Relaxed structures from a DFT study of interstitial F in amorphous In-Ga oxide (In:Ga = 1:1)

They can include metastable forms and reference structures, such as a clean host or a free molecule. Learned potentials proposed many of the starting structures, and made any amorphous part.

A periodic cell (FGa36In36O108, charge -1), relaxed in r2SCAN:
181
Lattice="13.1634 0 0 0 13.1634 0 0 0 13.1634" pbc="T T T"
In 8.585 6.756 0.054
In 0.636 3.411 0.187
O 11.741 10.651 0.296
In 0.684 10.086 0.428
Ga 8.583 12.186 0.495
O 11.713 3.187 0.567
O 7.382 5.119 0.638
Ga 2.112 0.332 0.654
O 2.597 9.174 0.654
O 6.756 12.587 0.72
O 10.164 5.536 0.884
O 10.334 8.14 0.86
O 10.152 0.081 1.119
O 5.989 2.689 1.06
O 1.313 11.981 1.122
O 3.822 0.675 1.301
Ga 4.147 2.651 1.289
O 1.134 1.778 1.352
O 9.21 2.772 1.411
Ga 5.568 5.575 1.453
In 2.767 7.277 1.632
Ga 5.93 8.652 1.583
In 4.894 12.002 1.609
O 4.01 4.566 1.708
O 7.584 7.828 1.71
O 4.826 7.251 1.923
O 9.102 11.112 1.93
Ga 10.63 3.805 2.1
Ga 11.079 6.756 2.078
In 11.276 11.484 2.215
O 1.661 5.658 2.393
In 9.044 9.163 2.408
O 5.738 10.24 2.486
Ga 9.698 1.03 2.646
In 7.43 3.276 2.573
O 0.225 10.112 2.585
O 11.772 5.117 2.792
O 3.152 11.374 2.939
O 7.933 1.186 2.952
O 6.6 5.251 3.047
O 12.718 12.689 3.02
In 0.087 1.557 3.14
O 3.54 2.53 3.065
Ga 2.709 4.23 3.126
Ga 1.208 11.75 3.053
O 11.09 2.216 3.207
O 12.553 7.44 3.241
O 9.678 7.284 3.336
Ga 0.219 5.596 3.529
Ga 8.104 6.173 3.52
O 2.402 8.287 3.529
O 0.889 3.574 3.704
O 9.208 4.603 3.698
O 5.421 12.687 3.73
O 10.644 9.983 3.779
Ga 0.611 8.834 3.862
In 3.707 0.675 4.029
Ga 3.206 9.919 4.031
O 10.177 12.942 4.073
O 1.733 0.188 4.223
O 7.778 9.601 4.177
Ga 6.215 10.852 4.222
O 6.377 2.768 4.359
O 3.604 4.773 4.644
In 7.04 0.71 4.727
In 10.978 8.185 4.897
O 1.57 10.385 4.869
In 9.357 11.238 4.974
Ga 4.851 3.467 5.07
O 4.746 9.87 5.079
O 12.904 1.534 5.222
O 7.564 6.969 5.176
In 10.852 1.406 5.325
O 0.811 5.667 5.318
O 7.389 11.858 5.287
Ga 9.935 4.851 5.445
O 12.933 8.561 5.645
O 3.917 1.996 5.662
Ga 7.986 8.662 5.745
In 0.343 3.497 5.8
O 10.988 6.341 5.859
O 8.817 1.465 5.979
O 11.119 3.515 5.965
Ga 1.151 0.422 6.072
O 4.802 6.888 6.217
In 2.925 5.853 6.264
O 9.64 9.271 6.293
O 8.367 4.783 6.439
O 5.705 4.331 6.538
Ga 6.731 5.905 6.472
Ga 4.967 8.65 6.487
O 6.318 1.198 6.625
O 13.106 12.29 6.574
In 0.451 10.29 6.663
In 7.43 2.988 6.947
O 2.796 12.864 6.932
O 1.417 2.104 7.042
In 12.874 6.591 6.952
O 6.729 9.075 6.998
F 9.821 11.967 6.966
O 11.098 1.03 7.503
O 13.059 4.535 7.643
O 1.735 6.968 7.614
Ga 9.278 0.85 7.711
In 3.446 1.64 7.65
O 3.132 4.354 7.771
Ga 6.255 0.076 8.03
O 4.092 9.253 7.979
O 5.561 11.551 7.957
In 11.188 3.427 8.142
In 3.358 11.245 8.108
O 11.98 10.338 8.189
O 6.57 6.288 8.293
In 11.992 12.503 8.329
O 9.217 2.637 8.391
In 10.07 9.668 8.512
Ga 6.656 10.195 8.522
O 1.481 10.274 8.458
O 12.126 7.578 8.649
In 4.989 4.908 8.66
O 7.949 0.19 8.775
O 6.699 3.404 8.931
O 9.361 7.762 8.946
O 5.058 1.104 8.958
In 1.274 3.515 8.97
O 8.311 10.499 9.203
O 10.345 4.997 9.287
O 12.534 2.619 9.442
Ga 2.087 6.562 9.368
O 2.636 2.053 9.57
O 3.949 6.682 9.635
Ga 10.773 6.744 9.579
Ga 4.36 8.463 9.666
In 0.056 9.283 9.748
O 6.19 8.886 9.838
O 0.297 13.043 9.783
In 7.6 7.207 9.86
O 10.545 12.155 9.865
In 8.604 3.772 10.024
O 3.33 12.094 10.006
Ga 5.643 2.374 10.199
O 1.823 5.027 10.346
O 4.64 3.913 10.483
O 1.073 7.629 10.495
In 8.514 12.296 10.491
Ga 12.827 1.383 10.729
Ga 1.637 12.141 10.712
O 6.354 11.667 10.789
O 3.458 9.411 10.861
O 11.34 9.498 10.865
O 7.831 5.465 11.023
Ga 4.702 12.4 11.241
Ga 2.731 1.918 11.373
O 0.582 10.798 11.404
O 0.886 2.484 11.542
O 7.015 2.874 11.51
O 10.032 3.286 11.483
O 10.875 6.809 11.471
O 4.958 1.079 11.581
In 11.583 11.584 11.61
O 8.105 8.086 11.738
In 7.071 9.874 11.716
In 3.435 5.002 11.82
O 11.756 0.544 11.942
O 2.204 0.244 11.983
O 8.552 0.538 12.175
Ga 6.646 4.577 12.179
Ga 0.813 6.827 12.15
O 8.807 11.015 12.2
In 11.13 4.831 12.254
Ga 11.285 8.486 12.429
O 13.133 5.244 12.601
Ga 3.838 9.69 12.582
O 5.217 5.602 12.658
O 3.084 3.065 12.838
O 4.16 11.516 12.801
In 6.677 1.26 12.905
In 10.255 1.73 12.855
O 2.46 6.503 12.857
O 13.027 8.154 13.031
O 5.592 9.152 13.004

A periodic cell (FGa36In36O108, charge -1), relaxed in HSE06:
181
Lattice="13.1634 0 0 0 13.1634 0 0 0 13.1634" pbc="T T T"
In 8.566 6.801 0.063
In 0.568 3.389 0.182
O 11.775 10.71 0.325
In 0.682 10.083 0.449
Ga 8.567 12.196 0.501
O 11.668 3.195 0.58
O 7.352 5.176 0.563
O 2.588 9.158 0.622
Ga 2.095 0.35 0.653
O 6.753 12.624 0.738
O 10.126 5.569 0.891
O 10.357 8.158 0.866
O 10.126 0.112 1.125
O 5.985 2.657 1.063
O 1.333 11.979 1.111
O 3.807 0.677 1.289
O 1.096 1.783 1.35
Ga 4.145 2.648 1.291
O 9.194 2.794 1.446
Ga 5.588 5.58 1.427
In 2.785 7.28 1.629
O 7.591 7.931 1.626
Ga 5.919 8.679 1.558
In 4.887 12.03 1.6
O 4.058 4.548 1.743
O 4.846 7.252 1.905
O 9.121 11.128 1.929
Ga 10.616 3.811 2.146
Ga 11.08 6.769 2.07
In 11.272 11.515 2.216
O 1.7 5.67 2.437
In 9.052 9.179 2.395
O 5.711 10.264 2.463
In 7.395 3.231 2.567
O 0.251 10.126 2.611
Ga 9.705 1.045 2.664
O 11.808 5.135 2.731
O 7.95 1.193 3
O 3.476 2.509 3.044
O 6.685 5.236 2.994
O 3.139 11.384 2.952
Ga 1.213 11.767 3.028
O 12.729 12.709 2.992
Ga 2.725 4.231 3.141
In 0.083 1.567 3.16
O 11.094 2.223 3.229
O 9.666 7.286 3.323
O 12.551 7.45 3.256
Ga 0.23 5.601 3.533
O 2.406 8.303 3.502
Ga 8.166 6.11 3.569
O 0.872 3.577 3.723
O 9.286 4.59 3.746
O 5.399 12.705 3.732
O 10.636 9.982 3.769
Ga 0.624 8.842 3.882
In 3.691 0.683 4.031
Ga 3.199 9.927 4.034
O 7.76 9.6 4.146
O 10.196 12.948 4.078
O 1.729 0.177 4.243
Ga 6.2 10.86 4.195
O 6.333 2.752 4.337
In 7.021 0.715 4.739
O 3.595 4.735 4.682
In 10.988 8.171 4.873
O 1.592 10.335 4.924
In 9.349 11.241 4.928
Ga 4.845 3.446 5.118
O 4.752 9.865 5.056
O 12.898 1.524 5.236
O 7.559 6.946 5.171
O 7.394 11.861 5.231
O 0.813 5.665 5.324
In 10.855 1.388 5.355
Ga 9.967 4.837 5.496
O 3.94 1.954 5.684
O 12.916 8.567 5.653
Ga 7.957 8.654 5.7
In 0.342 3.489 5.806
O 11.011 6.337 5.858
O 8.83 1.472 6.002
O 11.134 3.494 6.015
Ga 1.141 0.406 6.086
O 4.788 6.897 6.205
O 9.623 9.209 6.242
In 2.928 5.854 6.276
O 8.373 4.776 6.441
O 5.723 4.325 6.545
Ga 6.73 5.901 6.475
Ga 4.963 8.658 6.473
O 6.362 1.203 6.642
O 13.114 12.271 6.611
In 0.448 10.274 6.684
F 9.838 11.843 6.926
O 1.432 2.103 7.027
In 7.444 2.994 6.971
In 12.887 6.59 6.952
O 6.726 9.085 6.972
O 2.774 12.846 6.97
O 11.075 0.958 7.512
O 13.076 4.534 7.639
O 1.734 6.956 7.62
Ga 9.269 0.879 7.74
In 3.428 1.602 7.663
O 3.151 4.37 7.773
Ga 6.261 0.082 8.045
O 4.098 9.268 7.966
O 5.559 11.564 7.959
In 3.343 11.232 8.133
In 11.204 3.453 8.175
O 11.96 10.31 8.202
O 6.561 6.296 8.28
O 9.244 2.65 8.416
In 10.03 9.666 8.376
In 11.983 12.464 8.351
O 1.466 10.25 8.475
Ga 6.656 10.206 8.505
In 4.994 4.916 8.667
O 12.157 7.549 8.662
O 7.958 0.18 8.79
O 5.057 1.126 8.94
O 6.711 3.4 8.932
In 1.292 3.528 8.948
O 9.385 7.777 8.942
O 8.324 10.507 9.151
O 10.344 5.009 9.284
O 12.563 2.598 9.407
Ga 2.086 6.573 9.378
O 2.636 2.075 9.574
O 3.945 6.697 9.611
Ga 10.785 6.752 9.582
Ga 4.375 8.467 9.648
In 7.617 7.22 9.823
O 6.203 8.884 9.807
In 0.043 9.268 9.766
O 0.283 13.025 9.803
O 10.56 12.159 9.908
In 8.607 3.776 10.035
O 3.327 12.1 10.012
Ga 5.642 2.382 10.196
O 1.834 5.023 10.335
O 4.657 3.93 10.482
O 1.072 7.622 10.52
In 8.529 12.264 10.495
Ga 12.812 1.381 10.717
Ga 1.64 12.144 10.728
O 3.483 9.42 10.84
O 6.358 11.637 10.771
O 7.79 5.47 10.945
O 11.39 9.504 10.922
Ga 4.72 12.39 11.233
Ga 2.691 1.931 11.374
O 0.6 10.802 11.423
O 0.859 2.483 11.548
O 7.007 2.897 11.509
O 10.027 3.304 11.496
O 10.881 6.803 11.472
O 5.004 1.059 11.558
In 11.626 11.591 11.625
O 8.094 8.075 11.707
In 7.058 9.854 11.71
In 3.409 4.981 11.822
O 11.742 0.567 11.942
O 2.201 0.258 11.985
Ga 6.612 4.62 12.116
O 8.55 0.538 12.166
Ga 0.805 6.814 12.172
O 8.755 11.011 12.217
In 11.095 4.847 12.297
Ga 11.304 8.456 12.432
O 13.11 5.226 12.594
O 5.172 5.597 12.643
Ga 3.826 9.703 12.564
O 3.088 3.056 12.83
O 4.171 11.521 12.794
In 6.684 1.269 12.88
In 10.237 1.738 12.858
O 2.435 6.459 12.888
O 5.571 9.158 12.981
O 13.033 8.141 13.064

A periodic cell (Ga36In36O108), relaxed in r2SCAN:
180
Lattice="13.1634 0 0 0 13.1634 0 0 0 13.1634" pbc="T T T"
In 0.656 3.425 0.112
In 8.603 6.75 0.069
O 11.796 10.74 0.415
In 0.683 10.147 0.483
Ga 8.59 12.194 0.524
Ga 2.157 0.395 0.649
O 11.751 3.216 0.555
O 7.416 5.129 0.666
O 2.604 9.232 0.674
O 6.766 12.631 0.776
O 6.07 2.713 0.934
O 10.214 5.554 0.895
O 10.33 8.16 0.876
Ga 4.233 2.603 0.982
O 10.165 0.094 1.116
O 1.535 11.981 1.159
O 1.231 1.867 1.339
O 3.831 0.832 1.396
O 9.255 2.794 1.393
Ga 5.543 5.446 1.549
In 2.757 7.371 1.62
Ga 5.937 8.575 1.64
In 4.923 12.078 1.72
O 7.601 7.727 1.843
O 4.809 7.139 1.924
O 9.085 11.119 1.95
O 4.035 4.092 2.047
Ga 10.655 3.876 2.08
Ga 11.091 6.804 2.085
In 11.239 11.561 2.301
O 1.685 5.738 2.424
In 7.478 3.254 2.536
In 9.054 9.191 2.472
O 5.676 10.182 2.507
Ga 9.763 1.081 2.625
O 0.343 10.205 2.709
O 11.851 5.175 2.791
O 8.003 1.181 2.937
O 12.785 12.777 2.882
Ga 1.271 11.853 3.038
In 0.095 1.609 3.085
O 6.586 5.192 3.089
O 11.128 2.291 3.188
Ga 2.616 4.321 3.194
O 12.593 7.56 3.245
O 3.221 11.445 3.164
Ga 8.079 6.248 3.431
O 9.737 7.326 3.361
Ga 0.217 5.832 3.54
O 2.447 8.296 3.533
O 9.232 4.669 3.622
O 1.068 3.446 3.715
O 10.652 10.056 3.848
O 5.511 12.587 3.817
Ga 0.689 8.919 3.978
Ga 3.284 9.87 4.111
O 10.271 12.973 4.05
O 6.328 2.655 4.195
O 7.709 9.453 4.152
Ga 6.319 10.76 4.231
O 1.76 0.193 4.256
O 3.647 4.706 4.646
In 3.763 0.027 4.748
In 7.122 0.661 4.698
In 11.003 8.233 4.922
Ga 4.958 3.443 5.048
O 4.82 9.849 5.148
O 1.73 10.248 5.091
O 12.897 1.549 5.17
O 7.637 6.913 5.185
In 9.541 11.336 5.207
In 10.853 1.457 5.321
O 0.839 5.645 5.287
O 7.514 11.798 5.259
Ga 9.988 4.883 5.361
O 3.862 2.011 5.469
O 12.949 8.559 5.702
In 0.343 3.498 5.769
O 11.046 6.352 5.822
Ga 7.989 8.637 5.758
O 11.155 3.543 5.907
Ga 1.073 0.466 6.042
O 8.831 1.387 5.993
In 2.96 5.806 6.266
O 4.772 6.853 6.278
O 9.639 9.25 6.296
O 8.493 4.681 6.437
O 5.838 4.278 6.481
Ga 6.939 5.796 6.484
O 6.276 1.17 6.555
Ga 4.985 8.603 6.55
O 0.033 12.257 6.621
In 0.518 10.243 6.789
O 3.014 12.862 6.765
O 1.417 2.078 7.016
In 7.534 2.883 7.01
In 12.889 6.569 6.964
O 6.754 9.048 7.036
O 9.943 11.944 7.189
O 11.176 1.118 7.482
In 3.482 1.879 7.562
O 13.072 4.498 7.616
O 1.767 6.924 7.596
Ga 9.355 0.62 7.684
O 3.264 4.237 7.701
Ga 6.235 0.106 8.025
O 4.138 9.256 8.047
O 5.571 11.566 7.979
In 11.134 3.399 8.104
In 3.409 11.267 8.136
O 6.678 6.288 8.259
O 12.043 10.278 8.26
In 11.941 12.478 8.289
O 9.223 2.534 8.428
In 10.004 9.901 8.423
Ga 6.624 10.175 8.548
In 5.07 4.953 8.606
O 1.545 10.338 8.583
O 12.273 7.475 8.738
O 7.908 0.219 8.793
O 5.036 1.2 8.885
O 6.727 3.435 8.902
In 1.178 3.492 9.021
O 9.434 7.895 8.958
O 10.295 5.037 9.221
O 8.238 10.498 9.308
Ga 2.063 6.621 9.366
O 2.618 2.079 9.506
O 12.438 2.688 9.514
Ga 10.786 6.781 9.55
O 3.942 6.684 9.703
Ga 4.37 8.476 9.744
O 0.285 13.06 9.746
In 0.046 9.307 9.834
In 7.687 7.236 9.857
O 6.208 8.851 9.877
O 10.545 12.119 9.912
In 8.616 3.793 10.005
O 3.332 12.156 10.013
Ga 5.656 2.413 10.161
O 1.798 5.053 10.281
O 4.683 3.974 10.426
In 8.498 12.313 10.501
O 1.18 7.714 10.565
Ga 12.791 1.369 10.704
Ga 1.616 12.15 10.686
O 3.56 9.515 10.928
O 6.332 11.693 10.875
O 7.759 5.471 11.032
O 11.38 9.512 10.976
Ga 2.733 1.902 11.296
Ga 4.675 12.41 11.289
O 0.891 2.47 11.483
O 7.04 2.856 11.459
O 10.011 3.332 11.504
O 10.871 6.804 11.466
O 0.584 10.841 11.464
O 4.939 1.113 11.562
In 3.44 5.069 11.678
In 7.09 9.875 11.732
In 11.547 11.582 11.689
O 8.13 8.088 11.774
O 2.233 0.253 11.982
O 11.767 0.553 11.964
O 8.592 0.539 12.171
Ga 6.673 4.516 12.239
In 11.16 4.845 12.239
Ga 0.851 6.87 12.189
O 8.812 11.034 12.228
Ga 11.299 8.433 12.453
O 0.006 5.269 12.561
O 3.095 3.108 12.714
Ga 3.901 9.758 12.662
In 6.723 1.222 12.823
In 10.274 1.754 12.846
O 5.118 5.274 12.869
O 2.501 6.486 12.88
O 4.202 11.583 12.91
O 13.048 8.161 13.103
O 5.627 9.108 13.059
